Relaxed surfaces of GaAlO3 (C2/m)

Miller indices refer to the conventional cell with roughly a = 12.2 Å, b = 3.0 Å, c = 5.8 Å, beta = 104.2°. A slab's termination, or an adsorbate's site, needn't be the most stable one. Unless it was free, the lattice is the bulk crystal's, which may come from another functional.

A (100) slab with H2O added as an adsorbate (8 Al, 8 Ga, 2 H and 25 O atoms), relaxed in r2SCAN with the first 12 atoms held:
43
Lattice="-5.9087 0 0 -2.9544 -5.7236 0 0 0 23.8304" pbc="T T F"
O -5.914 -2.727 5.762
O -2.959 -2.727 5.762
O -5.914 -0.318 5.781
O -2.959 -0.319 5.78
Al -4.436 -1.525 6.033
Al -1.481 -1.526 6.032
Ga -5.914 -4.38 6.617
Ga -2.959 -4.379 6.617
O -7.391 -4.37 7.729
O -4.437 -4.37 7.729
O -4.437 -1.548 7.837
O -1.482 -1.548 7.836
Ga -5.914 -1.511 8.902
Ga -2.959 -1.514 8.903
Al -7.391 -4.449 9.594
Al -4.437 -4.448 9.593
O -5.913 -5.611 9.715
O -2.96 -5.61 9.715
O -5.914 -3.136 9.792
O -2.959 -3.14 9.793
O -7.386 -4.254 11.543
O -4.442 -4.252 11.541
O -4.431 -1.768 11.616
O -1.488 -1.77 11.615
Al -5.913 -2.937 11.728
Al -2.959 -2.944 11.729
Ga -1.506 -0.149 12.449
Ga -4.418 -0.149 12.455
O -5.919 -0.115 13.487
O -5.911 -3.025 13.584
O -2.957 -3.013 13.585
O -2.959 -0.119 13.563
Ga -7.388 -3.008 14.685
Ga -4.434 -3.006 14.685
Al -5.907 -0.137 15.274
Al -2.987 -0.138 15.422
O -4.468 -1.363 15.544
O -7.421 -4.641 15.564
O -4.404 -4.636 15.586
O -1.449 -1.368 15.567
O -2.854 -0.157 17.478
H -5.226 -5.111 17.572
H -2.259 -0.918 17.554

A (100) slab with NH3 added as an adsorbate (8 Al, 8 Ga, 3 H, 1 N and 24 O atoms), relaxed in r2SCAN with the first 12 atoms held:
44
Lattice="-5.9087 0 0 -2.9544 -5.7236 0 0 0 23.8304" pbc="T T F"
O -5.914 -2.727 5.762
O -2.959 -2.727 5.762
O -5.914 -0.318 5.781
O -2.959 -0.319 5.78
Al -4.436 -1.525 6.033
Al -1.481 -1.526 6.032
Ga -5.914 -4.38 6.617
Ga -2.959 -4.379 6.617
O -7.391 -4.37 7.729
O -4.437 -4.37 7.729
O -4.437 -1.548 7.837
O -1.482 -1.548 7.836
Ga -5.914 -1.514 8.904
Ga -2.959 -1.511 8.902
Al -7.391 -4.449 9.594
Al -4.436 -4.449 9.594
O -5.914 -5.61 9.715
O -2.959 -5.611 9.716
O -5.914 -3.14 9.794
O -2.959 -3.135 9.792
O -7.398 -4.254 11.543
O -4.429 -4.254 11.543
O -4.443 -1.769 11.618
O -1.475 -1.769 11.618
Al -5.914 -2.945 11.73
Al -2.959 -2.936 11.727
Ga -4.463 -0.149 12.455
Ga -1.455 -0.149 12.455
O -2.959 -0.114 13.48
O -5.914 -3.012 13.586
O -2.959 -3.029 13.583
O -5.913 -0.122 13.578
Ga -7.392 -3.006 14.684
Ga -4.435 -3.005 14.684
Al -2.96 -0.134 15.261
Al -5.915 -0.136 15.45
O -7.352 -4.637 15.58
O -4.476 -4.636 15.579
O -4.394 -1.368 15.564
O -1.526 -1.368 15.563
N -5.914 -0.148 17.522
H -5.125 -0.699 17.84
H -2.88 -4.928 17.877
H -0.862 -0.567 17.859

A (100) slab with NH3 added as an adsorbate (8 Al, 8 Ga, 3 H, 1 N and 24 O atoms), relaxed in r2SCAN with the first 12 atoms held:
44
Lattice="-5.9087 0 0 -2.9544 -5.7236 0 0 0 23.8304" pbc="T T F"
O -5.914 -2.727 5.762
O -2.959 -2.727 5.762
O -5.914 -0.318 5.781
O -2.959 -0.319 5.78
Al -4.436 -1.525 6.033
Al -1.481 -1.526 6.032
Ga -5.914 -4.38 6.617
Ga -2.959 -4.379 6.617
O -7.391 -4.37 7.729
O -4.437 -4.37 7.729
O -4.437 -1.548 7.837
O -1.482 -1.548 7.836
Ga -5.914 -1.514 8.904
Ga -2.959 -1.511 8.902
Al -7.391 -4.449 9.594
Al -4.436 -4.449 9.594
O -5.914 -5.61 9.715
O -2.959 -5.611 9.715
O -5.914 -3.14 9.793
O -2.959 -3.135 9.792
O -7.398 -4.253 11.542
O -4.43 -4.253 11.542
O -4.443 -1.768 11.616
O -1.475 -1.768 11.616
Al -5.914 -2.945 11.728
Al -2.959 -2.935 11.727
Ga -4.464 -0.149 12.454
Ga -1.456 -0.149 12.454
O -2.96 -0.114 13.478
O -5.913 -3.011 13.584
O -2.959 -3.027 13.582
O -5.914 -0.12 13.576
Ga -7.391 -3.006 14.682
Ga -4.435 -3.008 14.682
Al -2.96 -0.137 15.26
Al -5.919 -0.139 15.449
O -7.35 -4.636 15.578
O -4.477 -4.637 15.579
O -4.395 -1.369 15.559
O -1.524 -1.367 15.561
N -5.892 -0.152 17.525
H -8.415 -5.016 17.841
H -5.327 -0.938 17.822
H -0.911 -0.233 17.917

A (100) slab (8 Al, 8 Ga and 24 O atoms), relaxed in r2SCAN with the first 12 atoms held:
40
Lattice="-5.9087 0 0 -2.9544 -5.7236 0 0 0 23.8304" pbc="T T F"
O -5.914 -2.727 5.762
O -2.959 -2.727 5.762
O -5.914 -0.318 5.781
O -2.959 -0.319 5.78
Al -4.436 -1.525 6.033
Al -1.481 -1.526 6.032
Ga -5.914 -4.38 6.617
Ga -2.959 -4.379 6.617
O -7.391 -4.37 7.729
O -4.437 -4.37 7.729
O -4.437 -1.548 7.837
O -1.482 -1.548 7.836
Ga -5.914 -1.513 8.904
Ga -2.959 -1.513 8.904
Al -7.391 -4.444 9.592
Al -4.437 -4.444 9.592
O -5.914 -5.611 9.72
O -2.959 -5.611 9.72
O -5.914 -3.139 9.79
O -2.959 -3.139 9.79
O -7.391 -4.25 11.539
O -4.437 -4.25 11.539
O -4.436 -1.778 11.61
O -1.482 -1.778 11.61
Al -5.914 -2.945 11.738
Al -2.959 -2.945 11.738
Ga -4.436 -0.153 12.425
Ga -1.482 -0.153 12.425
O -5.914 -0.118 13.493
O -2.959 -0.118 13.493
O -5.914 -3.019 13.601
O -2.959 -3.019 13.601
Ga -7.391 -3.008 14.712
Ga -4.437 -3.008 14.712
Al -5.914 -0.139 15.297
Al -2.959 -0.139 15.297
O -4.437 -1.346 15.549
O -1.482 -1.346 15.55
O -7.391 -4.662 15.568
O -4.436 -4.662 15.568
